Relaxed point defects in LuV6S8 (P2/c)

Each is one defect in a periodic cell, named by the atoms that it adds and removes. Nearby atoms may have rearranged, and its site needn't be the most stable one. Unless it was free, the lattice is the bulk crystal's, which may come from another functional.

One interstitial He atom (HeLu4S32V24, net moment 1.7 μB), relaxed in r2SCAN with the lattice free:
61
Lattice="-1.0357 7.0224 6.0669 -1.0463 -7.0728 6.1231 13.1473 0.0344 -6.0961" pbc="T T T"
S 11.292 -0.759 -3.802
V 9.503 -0.912 -2.034
V 9.498 2.642 -2.019
Lu 6.319 1.13 -1.553
V 12.37 2.611 -1.562
S 10.79 0.862 -0.751
S 10.796 4.395 -0.758
S 10.824 -2.645 -0.738
S 7.771 -0.791 -0.26
S 7.827 2.73 -0.225
S 4.369 -2.684 0.21
S 4.379 0.854 0.229
S 1.347 -0.807 0.712
V 8.979 -2.606 0.926
V 8.963 -6.03 1.032
V 8.979 0.987 1.002
V 8.967 4.489 0.988
Lu 5.839 -1.027 1.52
V -0.245 0.982 1.53
V 2.644 -2.626 1.918
V 2.623 0.995 1.987
S 10.259 -4.312 2.303
S 10.242 -0.813 2.285
S 10.245 2.73 2.301
S 7.393 -2.693 2.746
S 7.252 -6.205 2.829
S 7.272 0.868 2.829
S 7.33 4.347 2.791
S 3.739 -4.348 3.249
S 3.799 -0.8 3.221
S 3.84 6.241 3.245
S 3.721 2.742 3.305
S 0.854 -2.693 3.766
S 0.854 0.851 3.788
S 0.833 4.354 3.776
V 8.465 -0.937 4.079
V 8.448 2.667 4.147
He 5.31 -2.589 4.508
V -0.754 -0.941 4.532
Lu 5.255 1.078 4.539
V -0.754 -4.482 4.563
V 2.135 6.086 5.048
V 2.121 -4.462 5.078
V 2.122 -0.965 5.077
V 2.123 2.642 5.133
S 9.745 0.854 5.358
S 6.734 -0.783 5.863
S 6.726 2.728 5.858
S 3.261 -2.726 6.335
S 3.326 0.823 6.325
S 0.29 -4.353 6.829
S 0.293 -0.834 6.812
S 0.274 2.678 6.801
V -1.28 -2.576 7.636
Lu 4.768 -1.101 7.625
V -1.301 0.94 7.623
V -1.295 4.484 7.599
V 1.583 -2.598 8.101
V 1.581 0.921 8.086
S -0.202 0.79 9.866
V -1.814 -0.975 10.641
